Relaxed surfaces of CaIn5O8 (F-43m)

Miller indices refer to the conventional cell with roughly a = 9.4 Å. A slab's termination, or an adsorbate's site, needn't be the most stable one. Unless it was free, the lattice is the bulk crystal's, which may come from another functional.

A (100) slab (4 Ca, 20 In and 32 O atoms), relaxed in RPBE:
56
Lattice="9.4756 0 0 0 9.4756 0 0 0 24.4956" pbc="T T F"
In 7.107 2.369 7.439
O 1.358 1.391 8.652
O 3.38 3.347 8.652
O 6.128 6.096 8.652
O 8.085 8.118 8.652
In 3.503 1.239 8.849
In 1.235 3.499 8.849
In 8.237 5.972 8.849
In 5.977 8.241 8.849
O 5.829 1.091 8.9
O 8.384 3.647 8.9
O 0.904 5.641 8.929
O 3.834 8.572 8.929
Ca 4.719 4.757 9.76
Ca 0.019 9.456 9.76
O 3.657 1.113 11.11
In 5.955 1.218 11.117
In 8.258 3.52 11.117
O 1.081 3.624 11.11
O 8.362 5.819 11.11
In 1.202 5.94 11.072
In 3.536 8.274 11.072
O 5.851 8.395 11.11
O 8.176 1.3 11.21
O 6.038 3.438 11.21
O 3.422 6.054 11.169
O 1.316 8.16 11.169
In 2.369 2.369 12.248
In 7.107 7.107 12.248
O 6.054 1.316 13.326
O 8.16 3.422 13.326
O 1.3 6.038 13.285
O 3.438 8.176 13.285
O 1.113 1.081 13.385
In 8.274 1.202 13.424
In 5.94 3.536 13.424
O 3.624 3.657 13.385
O 5.819 5.851 13.385
In 3.52 5.955 13.379
In 1.218 8.258 13.379
O 8.395 8.362 13.385
Ca 4.757 0.019 14.736
Ca 9.456 4.719 14.736
O 8.572 0.904 15.567
In 1.239 1.235 15.647
In 3.499 3.503 15.647
O 5.641 3.834 15.567
O 3.647 5.829 15.595
In 5.972 5.977 15.647
In 8.241 8.237 15.647
O 1.091 8.384 15.595
O 3.347 1.358 15.844
O 1.391 3.38 15.844
O 8.118 6.128 15.844
O 6.096 8.085 15.844
In 2.369 7.107 17.057

A (100) slab with C added as an adsorbate (1 C, 4 Ca, 20 In and 32 O atoms), relaxed in RPBE with the first 41 atoms held:
57
Lattice="9.4756 0 0 0 9.4756 0 0 0 24.4956" pbc="T T F"
In 7.107 2.369 6.189
O 1.358 1.391 7.402
O 3.38 3.347 7.402
O 6.128 6.096 7.402
O 8.085 8.118 7.402
In 3.503 1.239 7.599
In 1.235 3.499 7.599
In 8.237 5.972 7.599
In 5.977 8.241 7.599
O 5.829 1.091 7.65
O 8.384 3.647 7.65
O 0.904 5.641 7.679
O 3.834 8.572 7.679
Ca 4.719 4.757 8.51
Ca 0.019 9.456 8.51
In 1.202 5.94 9.822
In 3.536 8.274 9.822
O 3.657 1.113 9.86
In 5.955 1.218 9.867
In 8.258 3.52 9.867
O 1.081 3.624 9.86
O 8.362 5.819 9.86
O 3.422 6.054 9.919
O 1.316 8.16 9.919
O 5.851 8.395 9.86
O 8.176 1.3 9.96
O 6.038 3.438 9.96
In 2.369 2.369 10.998
In 7.107 7.107 10.998
O 1.3 6.038 12.035
O 3.438 8.176 12.035
O 1.113 1.081 12.135
O 6.054 1.316 12.076
O 8.16 3.422 12.076
O 3.624 3.657 12.135
O 5.819 5.851 12.135
In 3.52 5.955 12.129
In 1.218 8.258 12.129
O 8.395 8.362 12.135
In 8.274 1.202 12.174
In 5.94 3.536 12.174
Ca 4.756 0.018 13.472
Ca 9.457 4.719 13.472
O 8.603 0.873 14.325
O 5.611 3.865 14.325
In 1.245 1.245 14.405
In 3.493 3.493 14.405
O 3.612 5.864 14.357
In 5.982 5.983 14.405
In 8.231 8.231 14.405
O 1.126 8.35 14.357
O 3.343 1.349 14.582
O 1.395 3.389 14.582
O 8.127 6.133 14.582
O 6.087 8.081 14.582
In 2.369 7.107 15.662
C 2.369 7.107 17.847

A (100) slab with C added as an adsorbate (1 C, 4 Ca, 20 In and 32 O atoms), relaxed in RPBE with the first 41 atoms held:
57
Lattice="9.4756 0 0 0 9.4756 0 0 0 24.4956" pbc="T T F"
In 7.107 2.369 6.189
O 1.358 1.391 7.402
O 3.38 3.347 7.402
O 6.128 6.096 7.402
O 8.085 8.118 7.402
In 3.503 1.239 7.599
In 1.235 3.499 7.599
In 8.237 5.972 7.599
In 5.977 8.241 7.599
O 5.829 1.091 7.65
O 8.384 3.647 7.65
O 0.904 5.641 7.679
O 3.834 8.572 7.679
Ca 4.719 4.757 8.51
Ca 0.019 9.456 8.51
In 1.202 5.94 9.822
In 3.536 8.274 9.822
O 3.657 1.113 9.86
In 5.955 1.218 9.867
In 8.258 3.52 9.867
O 1.081 3.624 9.86
O 8.362 5.819 9.86
O 3.422 6.054 9.919
O 1.316 8.16 9.919
O 5.851 8.395 9.86
O 8.176 1.3 9.96
O 6.038 3.438 9.96
In 2.369 2.369 10.998
In 7.107 7.107 10.998
O 1.3 6.038 12.035
O 3.438 8.176 12.035
O 1.113 1.081 12.135
O 6.054 1.316 12.076
O 8.16 3.422 12.076
O 3.624 3.657 12.135
O 5.819 5.851 12.135
In 3.52 5.955 12.129
In 1.218 8.258 12.129
O 8.395 8.362 12.135
In 8.274 1.202 12.174
In 5.94 3.536 12.174
Ca 4.674 0.05 13.436
Ca 9.297 4.933 13.489
O 5.761 3.868 14.311
O 3.672 5.77 14.341
O 1.391 8.395 14.332
In 3.65 3.576 14.41
In 5.957 6.029 14.396
In 7.987 8.499 14.446
In 1.357 0.989 14.539
O 8.049 6.369 14.532
O 3.405 1.531 14.558
O 5.849 8.118 14.65
O 1.476 3.932 14.999
C 0.595 2.961 15.257
O 8.899 3.213 15.533
In 2.5 7.082 15.909

A (100) slab (6 Ca, 30 In and 48 O atoms), relaxed in r2SCAN:
84
Lattice="9.2747 0 0 0 9.2747 0 0 0 28.9321" pbc="T T F"
In 6.956 2.319 7.457
O 1.332 1.367 8.634
O 3.306 3.27 8.634
O 6.004 5.969 8.632
O 7.908 7.943 8.632
In 3.431 1.209 8.824
In 1.206 3.428 8.824
In 8.065 5.844 8.823
In 5.847 8.068 8.823
O 5.706 1.068 8.881
O 8.206 3.57 8.881
O 0.885 5.523 8.908
O 3.753 8.389 8.908
Ca 4.615 4.659 9.702
Ca 0.022 9.253 9.702
In 5.822 1.183 11.034
In 8.09 3.455 11.034
In 1.175 5.814 10.999
In 3.462 8.098 10.999
O 3.58 1.079 11.072
O 8.008 1.268 11.138
O 5.904 3.369 11.138
O 1.057 3.558 11.072
O 8.194 5.696 11.072
O 3.356 5.917 11.125
O 1.282 7.995 11.125
O 5.718 8.216 11.072
In 2.319 2.319 12.218
In 6.956 6.956 12.221
O 5.941 1.301 13.212
O 7.971 3.337 13.212
O 1.296 5.936 13.189
O 3.341 7.976 13.189
In 8.112 1.167 13.287
In 5.8 3.47 13.287
In 3.463 5.807 13.276
In 1.174 8.105 13.276
O 1.07 1.063 13.426
O 3.567 3.575 13.426
O 5.695 5.703 13.421
O 8.217 8.209 13.421
Ca 4.632 0 14.466
Ca 0.006 4.637 14.466
O 8.217 1.065 15.511
O 5.695 3.572 15.511
O 3.567 5.7 15.506
O 1.07 8.212 15.506
In 5.8 5.805 15.645
In 8.112 8.108 15.645
In 1.174 1.17 15.656
O 3.341 1.299 15.743
O 1.296 3.339 15.743
In 3.463 3.468 15.656
O 7.971 5.938 15.72
O 5.941 7.974 15.72
In 6.956 2.319 16.711
In 2.319 6.956 16.714
O 1.282 1.28 17.807
O 3.356 3.358 17.807
O 5.904 5.906 17.794
O 8.008 8.006 17.794
O 5.718 1.059 17.861
In 3.462 1.177 17.933
In 1.175 3.46 17.933
O 8.194 3.579 17.861
O 1.057 5.717 17.86
In 8.09 5.82 17.898
In 5.822 8.092 17.898
O 3.58 8.195 17.86
Ca 0.022 0.022 19.23
Ca 4.615 4.615 19.23
O 3.753 0.885 20.024
O 0.885 3.752 20.024
In 5.847 1.206 20.109
In 8.065 3.431 20.109
O 8.206 5.705 20.052
In 1.206 5.847 20.108
In 3.431 8.066 20.108
O 5.706 8.207 20.052
O 7.908 1.331 20.3
O 6.004 3.306 20.3
O 3.306 6.004 20.298
O 1.332 7.908 20.298
In 6.956 6.956 21.475

A (111) slab (2 Ca, 10 In and 16 O atoms), relaxed in r2SCAN with the first 11 atoms held:
28
Lattice="6.5582 0 0 -3.2791 5.6796 0 0 0 25.0414" pbc="T T F"
O 0 3.786 11.28
O 1.783 1.029 11.449
O 4.775 1.029 11.449
O 3.279 3.621 11.449
In 0 0 12.177
In 3.279 1.893 12.865
Ca 0 3.786 13.515
O 3.279 0.214 14.26
O 1.825 2.733 14.26
O 4.733 2.733 14.26
O 0 0 14.36
In 0 3.786 7.374
Ca 0 0 8.172
O 0 2.072 8.902
O -1.484 4.643 8.902
O 1.484 4.643 8.902
O 3.279 1.893 9.177
In -1.629 2.846 10.119
In 1.629 2.846 10.119
In 0 5.667 10.119
In 1.674 0.966 15.602
In 4.884 0.966 15.602
In 3.279 3.747 15.602
O 0 1.816 16.624
O 3.279 1.893 16.627
O -1.706 4.772 16.624
O 1.706 4.772 16.624
In 0 3.786 16.907

A (100) slab (3 Ca, 15 In and 24 O atoms), relaxed in r2SCAN with the first 14 atoms held:
42
Lattice="6.5582 0 0 0 6.5582 0 0 0 27.9039" pbc="T T F"
In 0 3.279 12.147
O 3.279 1.454 13.176
O 3.279 5.104 13.176
In 1.655 0 13.296
In 4.903 0 13.296
O 0 1.496 13.408
O 0 5.062 13.408
Ca 3.279 3.279 14.466
O 1.496 0 15.524
O 5.062 0 15.524
In 0 1.655 15.636
In 0 4.903 15.636
O 1.454 3.279 15.757
O 5.104 3.279 15.757
In 3.279 0 7.399
O 0 1.888 8.575
O 0 4.67 8.575
O 3.279 1.858 8.802
In 1.563 3.279 8.775
In 4.995 3.279 8.775
O 3.279 4.7 8.802
Ca 0 0 9.732
In 3.279 1.612 11.01
O 1.788 3.279 10.976
O 4.77 3.279 10.976
In 3.279 4.946 11.01
O 1.813 0 11.105
O 4.746 0 11.105
In 3.279 0 16.766
O 0 1.78 17.764
O 3.279 1.771 17.802
O 0 4.778 17.764
O 3.279 4.787 17.802
In 1.593 3.279 17.945
In 4.965 3.279 17.945
Ca 0 0 19.278
O 1.925 3.279 19.999
O 4.633 3.279 19.999
In 3.279 1.595 20.112
In 3.279 4.963 20.112
O 1.931 0 20.249
O 4.627 0 20.249

A (211) slab (6 Ca, 30 In and 48 O atoms), relaxed in r2SCAN with the first 35 atoms held:
84
Lattice="6.5582 0 0 0 16.0643 0 0 0 26.3792" pbc="T T F"
Ca 0 0 11.296
O 0 2.235 11.296
In 0 6.005 11.296
O 0 9.865 11.296
In 0 12.048 11.296
In 3.279 14.063 11.314
O 3.279 2.067 11.462
In 1.624 3.353 12.234
In 4.934 3.353 12.234
O 1.496 7.421 12.16
O 5.062 7.421 12.16
O 1.825 15.319 12.35
O 4.733 15.319 12.35
O 0 4.61 12.975
In 3.279 0.651 13.19
O 3.279 4.51 13.19
In 3.279 6.693 13.19
In 0 8.708 13.207
Ca 3.279 10.71 13.19
O 3.279 12.945 13.19
O 0 12.776 13.355
O 1.783 2.067 14.054
O 4.775 2.067 14.054
In 1.655 14.063 14.127
In 4.903 14.063 14.127
O 1.454 9.965 14.243
O 5.104 9.965 14.243
O 3.279 15.319 14.869
In 0 1.339 15.083
In 3.279 3.353 15.1
Ca 0 5.355 15.083
O 0 7.59 15.083
In 0 11.36 15.083
O 0 15.22 15.083
O 3.279 7.421 15.248
In 3.279 8.567 7.391
Ca 0 10.72 7.519
O 0 12.893 7.691
O 3.279 12.952 7.954
O 1.799 9.979 8.539
O 4.759 9.979 8.539
O 1.821 2.698 8.608
O 4.737 2.698 8.608
In 1.565 14.002 8.571
In 4.993 14.002 8.571
Ca 3.279 4.793 9.197
O 0 15.218 9.236
In 3.279 1.464 9.343
O 3.279 7.444 9.338
In 0 3.231 9.417
In 3.279 11.293 9.372
O 3.279 15.364 9.411
O 0 7.448 9.718
In 1.668 8.607 10.254
In 4.89 8.607 10.254
O 1.772 12.745 10.397
O 4.786 12.745 10.397
O 1.461 4.641 10.52
O 5.097 4.641 10.52
O 3.279 9.9 11.039
O 1.457 12.832 15.915
O 5.102 12.832 15.915
O 1.831 4.576 16.081
O 4.727 4.576 16.081
In 1.618 8.787 16.103
In 4.94 8.787 16.103
O 3.279 9.978 16.639
O 0 10.007 16.737
O 0 2.127 16.982
O 3.279 2.14 16.966
In 3.279 6.014 17.021
In 3.279 12.022 17.049
In 0 14.107 16.999
Ca 3.279 15.9 17.101
O 1.702 7.277 17.68
O 4.856 7.277 17.68
In 1.655 3.34 17.862
In 4.904 3.34 17.862
O 1.375 15.315 17.983
O 5.184 15.315 17.983
In 0 6.452 18.303
O 0 4.449 18.65
O 3.279 4.474 18.589
In 0 0.609 18.816

A (310) slab (7 Ca, 35 In and 56 O atoms), relaxed in r2SCAN:
98
Lattice="9.2747 0 0 0 14.6647 0 0 0 25.4511" pbc="T T F"
O 1.135 1.45 7.835
O 4.706 0.029 8.017
In 3.145 1.309 8.154
In 2.359 7.245 8.192
O 3.18 3.381 8.283
In 1.14 11.172 8.308
O 8.424 12.047 8.407
Ca 9.107 14.336 8.364
In 1.117 3.478 8.503
O 3.38 11.111 8.487
O 8.324 3.768 8.639
O 6.005 5.971 9.072
O 1.071 5.62 9.214
In 8.101 5.793 9.198
In 3.735 13.065 9.199
O 1.593 13.224 9.173
O 8.011 7.836 9.6
Ca 4.641 4.336 9.663
In 5.923 7.91 9.801
O 3.733 8.044 9.913
In 7.066 11.673 9.871
In 5.722 0.581 9.965
O 7.905 0.732 9.96
O 5.641 13.113 10.086
O 3.531 0.704 10.229
In 3.492 10.198 10.379
O 1.264 10.406 10.377
In 8.065 2.841 10.544
O 5.848 9.985 10.478
O 5.903 2.703 10.603
O 1.055 2.977 10.7
Ca 9.271 8.749 11.157
In 1.229 12.474 11.201
O 8.235 5.022 11.281
In 1.21 5.083 11.322
O 3.304 12.17 11.272
O 3.408 5.151 11.433
O 8.323 12.533 11.422
In 2.27 1.494 11.607
In 3.516 7.252 11.939
In 8.122 0.015 12.021
O 1.34 7.144 12.018
O 5.764 7.396 11.981
O 6.002 0.259 12.147
O 1.034 14.555 12.102
O 3.612 9.372 12.457
O 8.031 2.156 12.591
In 6.995 5.866 12.726
In 5.843 9.489 12.687
Ca 4.715 13.198 12.726
In 5.843 2.243 12.764
O 8.031 9.576 12.86
O 3.612 2.36 12.995
O 6.002 11.472 13.304
O 1.034 11.842 13.349
O 1.34 4.588 13.433
In 8.122 11.716 13.43
O 5.764 4.336 13.47
In 3.516 4.48 13.512
In 2.27 10.238 13.844
O 3.408 6.581 14.018
O 8.323 13.864 14.029
In 1.21 6.649 14.129
O 8.235 6.71 14.17
O 3.304 14.226 14.179
Ca 9.271 2.983 14.294
In 1.229 13.922 14.25
O 1.055 8.755 14.751
O 5.903 9.028 14.848
In 8.065 8.891 14.907
O 5.848 1.746 14.973
O 1.264 1.325 15.074
In 3.492 1.534 15.072
O 3.531 11.027 15.222
O 5.641 13.283 15.365
O 3.733 3.688 15.539
O 7.905 11 15.491
In 5.722 11.151 15.487
In 7.066 0.059 15.58
In 5.923 3.822 15.65
Ca 4.641 7.396 15.788
O 8.011 3.896 15.851
O 1.071 6.111 16.237
In 8.101 5.939 16.253
O 1.593 13.172 16.278
In 3.735 13.331 16.252
O 6.005 5.761 16.379
O 8.324 7.964 16.812
In 1.117 8.254 16.948
O 3.38 0.62 16.965
O 8.424 14.35 17.044
In 1.14 0.56 17.144
Ca 9.107 12.06 17.088
O 3.18 8.351 17.168
In 2.359 4.487 17.259
In 3.145 10.423 17.297
O 4.706 11.702 17.434
O 1.135 10.282 17.616

A (311) slab (4 Ca, 20 In and 32 O atoms), relaxed in r2SCAN with the first 23 atoms held:
56
Lattice="6.5582 0 0 -3.2791 10.8756 0 0 0 25.6015" pbc="T T F"
Ca 0 0 10.748
In 1.624 3.465 11.087
In 4.934 3.465 11.087
In 0 8.907 11.113
In 3.279 6.921 11.447
O 0 4.832 11.599
O 3.279 4.771 11.827
O -1.454 10.325 11.915
O 1.454 10.325 11.915
In 3.279 0.97 12.499
O 1.783 2.515 13.103
O 4.775 2.515 13.103
O 0 8.133 13.155
O 3.279 7.996 13.347
Ca 0 5.932 13.544
In 3.279 3.964 13.91
In -1.624 9.397 13.884
In 1.624 9.397 13.884
In 0 1.977 14.243
O 0 10.764 14.395
O 3.279 10.703 14.623
O 1.825 5.382 14.711
O 4.733 5.382 14.711
O 1.815 2.112 7.705
O 4.743 2.112 7.705
O 3.279 6.884 7.848
Ca 3.279 4.399 7.888
O 0 7.182 7.969
In 0 2.767 8.389
In -1.751 8.233 8.409
In 1.751 8.233 8.409
In 3.279 1.026 8.63
O 3.279 9.585 8.861
O 0 9.798 9.041
O 1.439 4.415 9.166
O 5.119 4.415 9.166
In 0 5.879 9.69
O 0 2.174 10.472
O -1.496 7.426 10.468
O 1.496 7.426 10.468
O 3.279 2.064 10.607
In 3.279 6.894 15.404
O -1.831 8.465 15.867
O 1.831 8.465 15.867
O 0 3.072 15.976
O 3.279 3.147 15.968
Ca 3.279 0.897 16.487
In 1.629 4.482 16.668
In 4.929 4.482 16.668
In 3.279 9.943 16.701
O 0 5.713 17.152
O 3.279 5.703 17.203
In 0 7.882 17.228
O 1.38 0.42 17.444
O 5.178 0.42 17.444
In 0 1.902 18.046
